Relaxed point defects in NaMgLiSiTe4 (P21/m)

Each is one defect in a periodic cell, named by the atoms that it adds and removes. Nearby atoms may have rearranged, and its site needn't be the most stable one. Unless it was free, the lattice is the bulk crystal's, which may come from another functional.

One Mg vacancy (Li6Mg5Na6Si6Te24, charge -2), relaxed in r2SCAN:
47
Lattice="0.5171 -8.456 7.3475 8.5216 8.456 0.6459 -8.0045 8.456 6.7016" pbc="T T T"
Te 2.928 4.319 1.593
Te -1.382 2.21 2.043
Li 1.454 2.201 2.503
Si 1.885 6.32 2.773
Te 7.774 6.396 2.835
Si -1.246 2.114 4.533
Li -0.729 -2.045 4.893
Li -0.831 6.306 4.91
Te 1.128 2.078 5.176
Si 7.356 2.183 5.187
Te 1.156 10.545 5.21
Te 2.063 -2.051 5.275
Te 1.974 6.31 5.304
Te -2.389 4.108 5.727
Te -2.451 0.237 5.81
Te -2.321 8.505 5.84
Te 6.043 0.304 6.219
Mg -4.49 6.427 6.243
Te 6.274 4.145 6.528
Mg 4.189 6.233 6.945
Na 0.721 -4.122 7.285
Na 0.594 -0.078 7.344
Na 0.359 12.715 7.313
Na 0.549 4.171 7.386
Na 0.579 8.411 7.356
Mg -3.089 2.288 7.819
Mg -3.115 10.62 7.801
Na 8.92 0.075 7.953
Te -5.164 4.434 8.236
Te -5.22 8.321 8.27
Mg 5.417 1.936 8.43
Te 3.401 -0.121 8.901
Te 3.405 4.368 9.022
Te 3.462 8.202 8.988
Te -0.833 1.973 9.4
Te -0.806 10.609 9.372
Te -0.198 6.32 9.5
Te -0.023 -2.133 9.589
Si -6.37 6.386 9.582
Li 1.996 10.568 9.75
Li 2.005 2.015 9.888
Si 2.177 6.312 10.175
Te -6.761 2.158 11.806
Si -0.719 2.049 11.916
Li -0.743 6.31 12.177
Te 2.243 6.355 12.667
Te -2.06 3.903 12.944

One Mg vacancy (Li6Mg5Na6Si6Te24, charge -1, atomic moments summing to 0.6 μB), relaxed in r2SCAN:
47
Lattice="0.5171 -8.456 7.3475 8.5216 8.456 0.6459 -8.0045 8.456 6.7016" pbc="T T T"
Te 2.94 4.349 1.558
Te -1.37 2.212 2.064
Li 1.477 2.224 2.471
Si 1.887 6.313 2.762
Te 7.755 6.416 2.829
Si -1.224 2.101 4.556
Li -0.758 -2.025 4.893
Li -0.827 6.295 4.937
Te 2.078 -2.006 5.24
Te 1.186 2.021 5.156
Si 7.35 2.227 5.205
Te 1.17 10.531 5.215
Te 1.959 6.252 5.293
Te -2.353 4.083 5.75
Te -2.428 0.234 5.817
Te -2.289 8.472 5.875
Mg -4.481 6.463 6.217
Te 6.06 0.348 6.255
Te 6.299 4.19 6.546
Mg 4.172 6.207 6.946
Na 0.721 -4.11 7.294
Na 0.335 12.723 7.284
Na 0.57 -0.085 7.37
Na 0.523 4.115 7.406
Na 0.592 8.409 7.376
Mg -3.086 2.269 7.828
Mg -3.116 10.567 7.818
Na 8.918 0.102 7.928
Te -5.16 4.464 8.207
Te -5.246 8.352 8.24
Mg 5.4 2.011 8.446
Te 3.394 -0.141 8.884
Te 3.365 4.338 9.006
Te 3.467 8.185 8.969
Te -0.852 1.903 9.434
Te -0.808 10.649 9.395
Te -0.209 6.306 9.502
Si -6.375 6.402 9.522
Te -0.045 -2.168 9.603
Li 2.01 10.572 9.733
Li 2 1.996 9.888
Si 2.171 6.309 10.163
Te -6.745 2.234 11.793
Si -0.716 2.022 11.946
Li -0.78 6.313 12.178
Te 2.242 6.378 12.653
Te -2.061 3.869 12.967

One interstitial Te atom (Li6Mg6Na6Si6Te25, charge -2), relaxed in r2SCAN:
49
Lattice="0.5171 -8.456 7.3475 8.5216 8.456 0.6459 -8.0045 8.456 6.7016" pbc="T T T"
Te 3.166 4.405 1.715
Te -1.233 2.104 2.022
Li 1.545 2.259 2.578
Te 7.942 6.364 2.656
Si 1.962 6.371 2.84
Si -1.174 2.208 4.521
Li -0.983 -1.98 4.657
Si 7.144 2.05 4.85
Li -0.641 6.391 4.788
Te 5.488 4.006 4.943
Te 1.097 10.462 5.069
Te 1.197 2.115 5.221
Te 1.856 -2.103 5.331
Te 2.059 6.253 5.365
Te -2.259 4.338 5.473
Te -2.308 8.402 5.538
Te -2.544 0.393 5.619
Te 6.019 0.31 6.38
Mg -4.444 6.483 6.373
Mg 4.065 -2.043 6.957
Na 0.409 -0.096 7.22
Mg 4.06 6.164 7.307
Na 0.69 8.259 7.28
Na 0.507 12.579 7.3
Na 1.009 -4.303 7.405
Na 0.352 4.174 7.356
Te 6.546 4.887 7.395
Mg -3.047 2.506 7.477
Mg -3.048 10.392 7.468
Te -5.075 4.248 8.197
Te -5.08 8.609 8.221
Mg 5.463 2.354 8.522
Te 3.59 -0.08 9.013
Te 3.087 4.053 9.006
Te -0.737 10.283 9.064
Te 3.539 8.12 9.207
Te -0.967 1.92 9.252
Si -6.169 6.409 9.442
Te 0.09 -2.151 9.507
Te -0.179 6.259 9.601
Li 2.039 10.499 9.732
Li 1.729 1.842 9.757
Si 2.209 6.206 10.226
Te -7.062 2.247 11.72
Si -0.774 2.058 11.759
Li -0.479 6.387 12.303
Te 2.309 6.248 12.726
Te -1.968 4.028 12.922
Na -7.422 0.105 13.967

One interstitial Te atom (Li6Mg6Na6Si6Te25, charge -1, atomic moments summing to 0.5 μB), relaxed in r2SCAN:
49
Lattice="0.5171 -8.456 7.3475 8.5216 8.456 0.6459 -8.0045 8.456 6.7016" pbc="T T T"
Te 3.213 4.454 1.674
Te -1.215 2.094 2.02
Li 1.591 2.24 2.546
Te 7.944 6.359 2.674
Si 1.962 6.357 2.841
Si -1.169 2.224 4.512
Li -0.991 -1.918 4.676
Li -0.641 6.412 4.797
Si 7.148 2.034 4.88
Te 5.514 3.999 4.971
Te 1.102 10.46 5.081
Te 1.205 2.132 5.193
Te 1.89 -2.084 5.284
Te 2.063 6.247 5.348
Te -2.256 4.358 5.473
Te -2.296 8.436 5.545
Te -2.548 0.439 5.654
Mg -4.445 6.449 6.27
Te 6.028 0.324 6.449
Mg 4.094 -1.983 6.927
Na 0.433 -0.071 7.209
Mg 4.069 6.173 7.289
Na 0.695 8.247 7.295
Na 0.463 12.567 7.298
Na 1.032 -4.276 7.393
Na 0.352 4.166 7.354
Te 6.561 4.914 7.388
Mg -3.012 2.574 7.507
Mg -3.043 10.343 7.53
Te -5.104 4.29 8.174
Te -5.089 8.494 8.216
Mg 5.479 2.412 8.565
Te 3.572 -0.106 9.026
Te 3.074 4.061 8.985
Te -0.75 10.258 9.102
Te 3.517 8.092 9.203
Te -0.986 1.881 9.275
Si -6.195 6.382 9.442
Te 0.099 -2.143 9.507
Te -0.22 6.225 9.593
Li 2.04 10.493 9.734
Li 1.729 1.847 9.765
Si 2.169 6.193 10.207
Te -7.059 2.254 11.723
Si -0.761 2.061 11.764
Li -0.516 6.357 12.294
Te 2.279 6.23 12.7
Te -2.013 3.963 12.952
Na -7.431 0.08 13.94

One interstitial Na atom (Li6Mg6Na7Si6Te24, charge +1), relaxed in r2SCAN:
49
Lattice="0.5171 -8.456 7.3475 8.5216 8.456 0.6459 -8.0045 8.456 6.7016" pbc="T T T"
Te 2.886 4.338 1.629
Te -1.383 2.16 1.997
Li 1.433 2.008 2.435
Si 1.691 6.344 2.792
Te 7.913 6.505 2.839
Na 5.397 4.754 3.389
Si -1.238 2.114 4.484
Li -0.937 6.236 4.848
Li -0.845 -2.049 4.927
Te 1.141 2.123 5.109
Te 1.235 10.572 5.134
Si 7.341 2.098 5.181
Te 1.918 -2.043 5.309
Te 1.878 6.315 5.277
Te -2.352 8.549 5.613
Te -2.384 0.147 5.731
Te -2.44 4.003 5.775
Mg -4.409 6.201 6.198
Te 6.078 0.234 6.387
Te 6.155 4.102 6.36
Mg 4.169 -2.275 6.885
Mg 4.092 6.466 6.932
Na 0.527 -4.193 7.325
Na 0.502 4.262 7.345
Na 0.501 8.458 7.282
Na 0.575 12.716 7.324
Na 0.553 0.056 7.359
Mg -3.082 10.282 7.693
Mg -3.061 2.019 7.826
Te -5.095 8.204 8.197
Te -5.092 4.347 8.314
Mg 5.381 2.191 8.42
Te 3.533 -0.285 8.912
Te 3.408 4.446 8.894
Te 3.389 8.312 8.962
Te -0.774 2.183 9.371
Te -0.889 10.656 9.375
Te -0.163 -2.076 9.506
Si -6.219 6.295 9.532
Te -0.187 6.42 9.544
Li 2.047 2.078 9.792
Li 1.936 10.558 9.757
Si 2.197 6.357 10.166
Te -6.796 2.164 11.801
Si -0.629 2.084 11.852
Li -0.472 6.315 12.237
Te 2.347 6.386 12.648
Te -1.868 3.961 13.173
Na 1.019 8.523 14.598

One interstitial Li atom (Li7Mg6Na6Si6Te24, charge +1), relaxed in r2SCAN:
49
Lattice="0.5171 -8.456 7.3475 8.5216 8.456 0.6459 -8.0045 8.456 6.7016" pbc="T T T"
Te 3.164 4.47 1.868
Te -1.37 2.216 1.987
Li 1.487 2.169 2.46
Si 1.778 6.416 2.84
Te 7.833 6.473 2.852
Li 5.76 4.539 3.323
Si -1.257 2.11 4.481
Li -0.923 6.114 4.807
Li -0.869 -2.122 4.932
Te 1.116 2.181 5.126
Te 1.2 10.621 5.119
Si 7.338 2.05 5.167
Te 1.906 -1.984 5.328
Te 1.848 6.445 5.321
Te -2.314 8.436 5.56
Te -2.369 0.095 5.685
Te -2.502 3.948 5.799
Mg -4.435 6.226 6.207
Te 6.091 4.048 6.275
Te 6.072 0.186 6.35
Mg 4.088 6.436 6.916
Mg 4.148 -2.288 6.952
Na 0.551 -4.169 7.285
Na 0.515 4.304 7.343
Na 0.478 8.494 7.272
Na 0.584 12.747 7.303
Na 0.492 0.096 7.361
Mg -3.046 10.084 7.679
Mg -3.058 1.898 7.808
Na 8.932 0.092 7.936
Te -5.228 8.259 8.178
Te -5.082 4.404 8.347
Mg 5.388 2.119 8.407
Te 3.464 -0.171 8.857
Te 3.44 4.466 8.921
Te 3.358 8.337 8.925
Te -0.888 10.66 9.35
Te -0.819 2.237 9.379
Te -0.06 -2.102 9.486
Si -6.272 6.307 9.545
Te -0.181 6.441 9.545
Li 2.005 2.134 9.776
Li 1.951 10.593 9.761
Si 2.205 6.374 10.165
Te -6.807 2.171 11.805
Si -0.666 2.059 11.856
Li -0.502 6.231 12.231
Te 2.332 6.453 12.647
Te -1.946 3.865 13.211

One interstitial Mg atom (Li6Mg7Na6Si6Te24, charge +2), relaxed in r2SCAN:
49
Lattice="0.5171 -8.456 7.3475 8.5216 8.456 0.6459 -8.0045 8.456 6.7016" pbc="T T T"
Na 8.364 8.487 0.781
Te 2.934 4.422 1.635
Te -1.415 2.155 2.028
Li 1.362 2.252 2.441
Te 7.874 6.229 2.817
Si 1.748 6.38 2.79
Si -1.258 2.061 4.513
Li -0.946 -2.165 4.856
Li -0.925 6.179 4.855
Te 1.129 2.048 5.098
Te 1.215 10.622 5.064
Si 7.233 2.269 5.202
Te 1.856 -2.124 5.271
Te 1.886 6.259 5.277
Te -2.51 3.956 5.671
Te -2.328 0.063 5.806
Te -2.222 8.494 5.754
Te 6.255 0.102 6.228
Mg -4.398 6.619 6.209
Te 5.987 4.023 6.432
Mg 4.072 -2.228 6.892
Mg 4.067 6.658 6.854
Na 0.503 4.155 7.218
Na 0.615 8.416 7.157
Na 0.554 -0.004 7.324
Na 0.587 12.666 7.291
Na 0.432 -4.136 7.445
Mg -3.055 2.071 7.752
Mg -3.096 10.332 7.815
Te -4.851 4.636 8.248
Te -5.283 8.454 8.239
Mg 5.439 1.913 8.406
Te 3.453 -0.164 8.833
Te 3.546 4.481 8.797
Te 3.23 8.428 9.061
Te -0.817 2.152 9.363
Te -0.756 10.534 9.396
Si -6.262 6.391 9.489
Te -0.123 -2.012 9.551
Te -0.138 6.258 9.559
Li 2.009 2.113 9.714
Li 2.046 11.079 9.807
Si 2.32 6.202 10.101
Mg 0.782 8.49 10.97
Si -0.675 2.076 11.845
Te -6.845 2.208 11.839
Li -0.518 5.998 12.28
Te 2.324 6.407 12.602
Te -2.003 3.867 13.157

Te in place of one Na atom (Li6Mg6Na5Si6Te25, charge +3), relaxed in r2SCAN:
48
Lattice="0.5171 -8.456 7.3475 8.5216 8.456 0.6459 -8.0045 8.456 6.7016" pbc="T T T"
Te 2.891 4.364 1.643
Te -1.289 2.305 2.027
Li 1.501 2.19 2.546
Te 7.727 6.331 2.671
Si 1.716 6.362 2.822
Si -1.174 2.121 4.563
Li -1.024 -2.064 4.862
Li -0.944 6.35 4.965
Te 1.206 10.598 5.089
Te 1.806 -2.005 5.174
Te 1.198 2.118 5.187
Si 7.392 2.184 5.28
Te 1.866 6.404 5.295
Te -2.413 0.182 5.699
Te -2.426 4.021 5.77
Te -2.372 8.689 5.891
Mg -4.319 6.332 6.125
Te 6.375 0.17 6.531
Te 6.129 4.018 6.472
Mg 4.002 -2.378 6.855
Mg 4.114 6.415 6.893
Na 0.56 -4.074 7.315
Na 0.544 4.23 7.334
Na 0.6 8.475 7.333
Na 0.431 -0.02 7.352
Na 0.454 12.517 7.38
Mg -3.079 2.032 7.796
Mg -2.982 10.811 7.832
Te -5.104 4.422 8.217
Te -5.32 8.267 8.154
Mg 5.353 2.096 8.56
Te 3.403 -0.24 8.786
Te 3.477 4.431 8.927
Te 3.445 8.271 8.988
Te -0.828 2.071 9.388
Si -6.354 6.263 9.409
Te -0.163 6.328 9.491
Te -0.783 10.442 9.515
Te -0.175 -2.135 9.597
Li 1.982 2.101 9.722
Li 2.049 10.51 9.824
Si 2.208 6.329 10.122
Si -0.686 2.092 11.862
Te -6.687 2.131 12.009
Li -0.472 6.242 12.13
Te 2.315 6.139 12.66
Te -1.869 4.08 13.05
Te -7.477 0 14.035

Te in place of one Mg atom (Li6Mg5Na6Si6Te25, charge +2), loosely relaxed in r2SCAN:
48
Lattice="0.5171 -8.456 7.3475 8.5216 8.456 0.6459 -8.0045 8.456 6.7016" pbc="T T T"
Te 2.764 4.299 1.801
Te -1.448 1.912 1.974
Li 1.317 1.72 2.323
Si 1.506 6.318 2.905
Te 8.152 6.395 3.188
Si -1.203 2.112 4.446
Li -1.041 6.323 4.873
Te 1.228 2.125 4.96
Li -1.114 -2.122 5.117
Si 7.297 2.206 5.14
Te 1.225 10.575 5.135
Te 1.859 -2.143 5.377
Te 1.726 6.406 5.354
Te -2.447 8.65 5.646
Te -2.373 3.996 5.736
Te -2.345 0.196 5.754
Mg -4.315 6.201 6.153
Te 5.975 4.085 6.282
Te 6.158 0.229 6.367
Mg 4.072 6.422 6.85
Te 4.116 -2.193 7.099
Na 0.543 4.237 7.277
Na 0.542 16.82 7.308
Na 0.511 0.123 7.387
Na 0.412 8.533 7.376
Na 0.649 12.763 7.389
Na 0.298 -4.347 7.46
Mg -2.972 10.553 7.708
Mg -3.074 2.028 7.81
Te -4.847 8.197 8.239
Mg 5.408 2.248 8.325
Te -4.967 4.341 8.307
Te 3.482 4.469 8.905
Te 3.405 8.311 8.892
Te 3.38 -0.226 9.164
Te -0.807 2.206 9.355
Te -0.791 10.714 9.36
Te -0.3 -2.096 9.492
Si -5.948 6.321 9.527
Te -0.133 6.371 9.51
Li 1.905 2.375 9.821
Li 1.993 10.56 9.849
Si 2.242 6.378 10.148
Si -0.639 2.053 11.829
Te -6.869 2.167 11.893
Li -0.399 6.38 12.172
Te 2.427 6.401 12.636
Te -1.724 4.053 13.09

Na in place of one Te atom (Li6Mg6Na7Si6Te23, charge -1), loosely relaxed in r2SCAN:
48
Lattice="0.5171 -8.456 7.3475 8.5216 8.456 0.6459 -8.0045 8.456 6.7016" pbc="T T T"
Te 2.835 4.428 1.471
Te -1.288 2.196 1.898
Li 1.466 2.076 2.397
Te 7.773 6.307 2.75
Si 1.663 6.312 3.043
Si -1.195 2.19 4.49
Li -1.412 6.455 4.498
Li -1.043 -2.316 4.805
Te 1.288 2.552 5.056
Si 7.199 2.029 5.177
Te 1.128 10.245 5.153
Te 1.763 -2.089 5.252
Te -2.647 8.716 5.617
Na 3.582 6.615 5.717
Te -2.422 4.299 5.786
Te -2.326 -0.103 5.861
Te 6.149 -0.035 6.323
Te 5.871 3.884 6.29
Mg -4.496 6.08 6.364
Mg 4.019 -2.035 6.89
Na 0.635 0.201 7.087
Na 0.467 -4.231 7.256
Na 0.507 12.569 7.266
Na 0.381 4.262 7.404
Na 0.098 8.488 7.444
Mg -3.089 2.126 7.6
Mg -3.231 10.725 7.694
Mg -2.888 -1.901 7.972
Te -5.063 8.153 8.285
Mg 5.478 1.821 8.378
Te -5.293 4.219 8.38
Te 3.325 -0.136 8.939
Te 3.251 8.409 8.923
Te 3.515 4.545 8.957
Te -0.239 -1.975 9.269
Te -0.839 2.13 9.33
Te -1.012 10.579 9.377
Si -6.375 6.29 9.458
Te -0.196 6.332 9.529
Li 2.033 2.194 9.842
Li 1.759 10.516 9.854
Si 2.205 6.397 10.127
Te -6.935 2.078 11.838
Si -0.749 2.068 11.828
Li -0.38 6.259 12.212
Te 2.347 6.288 12.637
Te -1.824 4.079 13.016
Na 1.038 8.429 14.666

Li in place of one Si atom (Li7Mg6Na6Si5Te24, charge -3), loosely relaxed in r2SCAN:
48
Lattice="0.5171 -8.456 7.3475 8.5216 8.456 0.6459 -8.0045 8.456 6.7016" pbc="T T T"
Te 2.845 4.1 1.627
Te -1.375 2.026 1.98
Li 1.46 1.94 2.482
Li 1.431 6.358 2.708
Te 7.878 6.295 2.934
Si -1.243 2.055 4.468
Li -0.92 6.394 4.561
Li -1.021 -2.228 5.074
Si 7.314 2.075 5.112
Te 1.109 2.013 5.169
Te 1.192 10.642 5.173
Te 1.805 -2.13 5.39
Te 1.721 6.381 5.359
Te -2.467 0.168 5.687
Te -2.568 8.911 5.726
Te -2.337 4.061 5.776
Te 6.331 -0.007 6.183
Te 5.949 3.855 6.321
Mg -4.282 6.147 6.41
Na -7.92 8.44 6.706
Mg 3.784 6.428 6.997
Mg 3.901 -2.262 7.235
Na 0.685 4.325 7.291
Na 0.503 8.409 7.255
Na 0.567 12.729 7.382
Na 0.442 -4.227 7.498
Na 0.473 0.003 7.507
Mg -3.069 11.011 7.635
Mg -2.99 2.035 7.789
Mg 5.44 1.727 8.221
Te -5.087 4.25 8.398
Te -4.994 8.089 8.404
Te 3.427 0.005 8.853
Te 3.457 8.43 9.033
Te 3.64 4.496 9.106
Te -0.67 -2.093 9.283
Te -0.843 10.517 9.296
Te -0.75 2.302 9.39
Si -6.255 6.236 9.602
Te 0.044 6.391 9.589
Li 2.1 2.192 9.814
Li 1.879 10.533 9.816
Si 2.419 6.395 10.222
Te -6.839 2.195 11.85
Si -0.676 2.261 11.893
Li -0.086 6.385 12.211
Te 2.593 6.46 12.728
Te -1.697 4.372 12.973

Li in place of one Si atom (Li7Mg6Na6Si5Te24, charge -2, atomic moments summing to 0.6 μB), loosely relaxed in r2SCAN:
48
Lattice="0.5171 -8.456 7.3475 8.5216 8.456 0.6459 -8.0045 8.456 6.7016" pbc="T T T"
Te 2.84 4.152 1.575
Te -1.442 2.419 2.032
Li 1.443 1.996 2.439
Li 1.514 6.33 2.761
Te 7.824 6.414 2.868
Si -1.221 2.137 4.527
Li -0.955 6.421 4.728
Li -1.017 -2.199 4.948
Te 1.153 2.062 5.125
Si 7.337 2.101 5.122
Te 1.233 10.598 5.207
Te 1.853 -2.081 5.32
Te 1.669 6.333 5.392
Te -2.438 0.194 5.669
Te -2.536 8.857 5.788
Te -2.324 4.068 5.904
Te 6.328 0.031 6.214
Te 6.023 3.898 6.377
Mg -4.338 6.13 6.404
Mg 3.765 6.379 6.983
Mg 3.976 -2.236 7.164
Na 0.552 -8.362 7.347
Na 0.593 -4.154 7.307
Na 0.601 -0.06 7.332
Na 0.458 8.364 7.321
Na 0.682 4.237 7.351
Na 0.557 12.743 7.37
Mg -3.081 11.005 7.64
Mg -3.025 2.002 7.832
Mg 5.426 1.747 8.257
Te -5.133 4.277 8.415
Te -5.042 8.123 8.354
Te 3.44 -0.041 8.861
Te 3.417 8.38 9.002
Te 3.629 4.473 9.11
Te -0.855 10.541 9.314
Te -0.703 -2.103 9.37
Te -0.73 1.916 9.423
Si -6.303 6.289 9.538
Te -0.013 6.265 9.601
Li 2.135 2.155 9.847
Li 1.87 10.52 9.782
Si 2.371 6.349 10.224
Te -6.802 2.186 11.813
Si -0.631 2.167 11.934
Li -0.133 6.381 12.233
Te 2.554 6.485 12.718
Te -1.698 4.29 12.92

Mg in place of one Te atom (Li6Mg7Na6Si6Te23, charge +2), loosely relaxed in r2SCAN:
48
Lattice="0.5171 -8.456 7.3475 8.5216 8.456 0.6459 -8.0045 8.456 6.7016" pbc="T T T"
Te 2.935 4.14 1.627
Te -1.378 2.207 1.97
Li 1.405 1.931 2.43
Te 7.89 6.329 2.749
Si 2.037 6.426 3.251
Si -1.243 2.306 4.461
Mg 3.106 4.262 4.463
Li -0.994 -2.109 4.735
Li -1.437 6.469 4.926
Si 7.194 2.12 5.046
Te 1.203 10.279 5.108
Te 1.215 2.274 5.196
Te 1.843 -2.062 5.347
Te -2.608 8.802 5.744
Te -2.198 0.286 5.791
Te -2.506 4.087 5.769
Te 5.564 4.077 5.985
Te 5.99 0.278 6.313
Mg -4.515 6.416 6.325
Mg 4.147 -2.354 6.888
Na 0.688 12.628 7.227
Mg 4.566 6.499 7.302
Na 0.672 -0.081 7.438
Na 0.352 8.445 7.403
Na 0.615 -4.085 7.543
Na 0.257 4.155 7.558
Mg -3.016 10.804 7.697
Mg -3.127 2.153 7.851
Te -5.054 4.388 8.329
Mg 5.313 2.109 8.394
Te -5.04 8.228 8.416
Te 3.322 4.44 8.814
Te 3.649 -0.328 8.938
Te 3.311 8.342 8.893
Te -0.776 10.597 9.286
Te -0.833 1.922 9.37
Si -6.283 6.319 9.538
Te -0.237 6.366 9.534
Li 2.034 1.963 9.781
Te 0.184 -2.077 9.9
Li 1.96 10.672 9.895
Si 2.155 6.357 10.122
Si -0.674 2.091 11.845
Te -7.045 2.326 11.929
Li -0.408 6.524 12.217
Te 2.361 6.376 12.601
Te -1.64 4.189 13.017
Na 1.034 8.482 14.646

Mg in place of one Te atom (Li6Mg7Na6Si6Te23, charge -2), loosely relaxed in r2SCAN:
48
Lattice="0.5171 -8.456 7.3475 8.5216 8.456 0.6459 -8.0045 8.456 6.7016" pbc="T T T"
Te -1.249 1.946 1.945
Mg 3.692 4.295 2.205
Li 1.577 2.095 2.467
Si 2.141 6.322 2.812
Te 7.83 6.212 2.922
Si -1.178 2.063 4.457
Li -0.893 6.308 4.707
Li -1.019 -2.179 4.941
Si 7.338 2.084 5.039
Te 1.207 2.13 5.117
Te 0.714 10.736 5.172
Te 1.872 6.519 5.343
Te 1.805 -2.306 5.468
Te -2.403 4.031 5.478
Te -2.41 0.129 5.661
Te -2.452 8.359 5.776
Te 6.415 0.037 6.22
Te 5.945 3.909 6.265
Mg -4.453 6.586 6.475
Na -7.896 8.324 6.714
Mg 4.094 -1.452 6.822
Mg 4.039 6.398 7.01
Na 0.285 -4.4 7.229
Na 0.507 -0.038 7.29
Na 0.464 4.191 7.312
Na 0.436 8.434 7.295
Na 0.545 12.716 7.423
Mg -2.999 2.215 7.617
Mg -3.202 10.344 7.671
Mg 5.538 1.856 8.292
Te -5.02 4.374 8.279
Te -5.19 8.257 8.656
Te 3.346 0.225 8.959
Te 3.516 4.46 9.046
Te 3.443 8.341 9.005
Te -0.851 1.884 9.217
Te -0.783 10.501 9.247
Te 0.267 -2.321 9.427
Si -6.318 6.204 9.648
Te -0.097 6.271 9.576
Li 1.987 10.587 9.727
Li 1.783 2.383 9.912
Si 2.294 6.384 10.199
Te -6.808 2.083 11.77
Si -1.226 2.329 11.774
Li -0.385 5.963 12.25
Te 2.433 6.298 12.701
Te -2.207 4.909 14.105

Mg in place of one Te atom (Li6Mg7Na6Si6Te23, charge +1, atomic moments summing to 0.4 μB), relaxed in r2SCAN:
48
Lattice="0.5171 -8.456 7.3475 8.5216 8.456 0.6459 -8.0045 8.456 6.7016" pbc="T T T"
Na 0.001 0.032 0.023
Te 3.011 4.204 1.628
Te -1.294 2.351 1.913
Li 1.481 1.967 2.444
Te 7.878 6.295 2.746
Si 1.983 6.532 3.269
Si -1.217 2.334 4.445
Mg 3.157 4.367 4.459
Li -1.047 -2.242 4.746
Li -1.59 6.483 4.775
Si 7.139 2.051 5.055
Te 1.162 10.226 5.088
Te 1.273 2.4 5.198
Te 1.833 -1.999 5.352
Te -2.265 0.133 5.609
Te -2.698 8.816 5.652
Te -2.464 4.137 5.833
Te 5.599 3.99 5.99
Te 6.043 0.139 6.336
Mg -4.499 6.205 6.437
Mg 4.161 -2.268 6.878
Na 0.718 12.58 7.241
Na 0.547 -0.001 7.347
Na 0.289 8.416 7.4
Na 0.708 -4.031 7.494
Na 0.316 4.262 7.525
Mg 4.665 6.557 7.495
Mg -3.091 1.94 7.695
Mg -3.03 10.791 7.656
Mg 5.403 2.024 8.389
Te -5.032 8.174 8.401
Te -5.069 4.303 8.473
Te 3.574 -0.241 8.926
Te 3.38 4.47 8.898
Te 3.222 8.433 8.94
Te -0.834 2.04 9.318
Te -0.824 10.553 9.283
Si -6.295 6.286 9.542
Te -0.207 6.368 9.607
Te 0.164 -2.003 9.82
Li 2.002 2.018 9.757
Li 1.88 10.661 9.952
Si 2.192 6.376 10.169
Si -0.712 2.072 11.809
Te -7.095 2.302 11.949
Li -0.326 6.446 12.29
Te 2.408 6.394 12.656
Te -1.644 4.167 13.003

Mg in place of one Si atom (Li6Mg7Na6Si5Te24, charge -2), relaxed in r2SCAN:
48
Lattice="0.5171 -8.456 7.3475 8.5216 8.456 0.6459 -8.0045 8.456 6.7016" pbc="T T T"
Te 2.807 4.125 1.511
Te -1.379 2.035 1.984
Li 1.444 1.956 2.473
Mg 1.533 6.335 2.776
Te 7.873 6.316 2.864
Si -1.251 2.064 4.474
Li -0.998 6.403 4.725
Li -1.043 -2.217 4.947
Si 7.312 2.092 5.113
Te 1.107 2.037 5.156
Te 1.201 10.602 5.155
Te 1.783 -2.122 5.355
Te 1.712 6.358 5.472
Te -2.466 0.157 5.693
Te -2.559 8.897 5.745
Te -2.392 4.023 5.777
Te 6.295 0.023 6.198
Te 5.95 3.885 6.334
Mg -4.291 6.2 6.411
Na -7.908 8.451 6.692
Mg 3.987 -2.262 7.041
Mg 3.891 6.394 7.019
Na 0.628 4.265 7.348
Na 0.495 8.451 7.327
Na 0.368 -4.213 7.444
Na 0.415 -0.026 7.446
Na 0.627 12.725 7.357
Mg -3.043 10.995 7.664
Mg -3.02 2.03 7.806
Mg 5.447 1.764 8.256
Te -5.058 4.293 8.408
Te -4.992 8.128 8.413
Te 3.405 -0.036 8.773
Te 3.459 8.395 9.035
Te 3.654 4.484 9.125
Te -0.823 10.556 9.306
Te -0.571 -2.099 9.413
Te -0.755 2.246 9.381
Si -6.272 6.266 9.572
Te 0.026 6.374 9.596
Li 2.091 2.187 9.802
Li 1.922 10.554 9.822
Si 2.399 6.378 10.233
Te -6.847 2.2 11.854
Si -0.664 2.224 11.877
Li -0.109 6.41 12.225
Te 2.573 6.447 12.731
Te -1.665 4.339 12.987

Mg in place of one Si atom (Li6Mg7Na6Si5Te24, charge -1, atomic moments summing to 0.6 μB), relaxed in r2SCAN:
48
Lattice="0.5171 -8.456 7.3475 8.5216 8.456 0.6459 -8.0045 8.456 6.7016" pbc="T T T"
Te 2.795 4.158 1.444
Te -1.427 2.391 2.046
Li 1.434 1.991 2.432
Mg 1.625 6.301 2.826
Te 7.81 6.424 2.816
Si -1.215 2.141 4.545
Li -1.051 -2.185 4.869
Li -1.01 6.429 4.852
Te 1.168 2.089 5.116
Si 7.334 2.117 5.127
Te 1.239 10.558 5.193
Te 1.812 -2.079 5.287
Te 1.678 6.327 5.5
Te -2.437 0.191 5.683
Te -2.528 8.845 5.8
Te -2.349 4.048 5.905
Te 6.292 0.062 6.234
Te 6.012 3.927 6.389
Mg -4.336 6.171 6.393
Mg 4.028 -2.237 6.974
Mg 3.891 6.335 7.003
Na 0.559 -8.361 7.338
Na 0.481 -4.145 7.265
Na 0.542 -0.063 7.28
Na 0.618 12.749 7.343
Na 0.641 4.174 7.407
Na 0.442 8.415 7.396
Mg -3.055 10.976 7.675
Mg -3.056 2 7.844
Mg 5.435 1.789 8.298
Te -5.047 8.156 8.341
Te -5.112 4.311 8.409
Te 3.411 -0.078 8.782
Te 3.426 8.347 8.991
Te 3.625 4.447 9.124
Te -0.835 10.592 9.327
Te -0.745 1.898 9.419
Te -0.589 -2.108 9.467
Si -6.323 6.314 9.505
Te -0.032 6.257 9.605
Li 2.116 2.136 9.842
Li 1.914 10.537 9.786
Si 2.355 6.336 10.228
Te -6.81 2.194 11.818
Si -0.625 2.148 11.926
Li -0.153 6.405 12.245
Te 2.543 6.478 12.714
Te -1.669 4.268 12.952
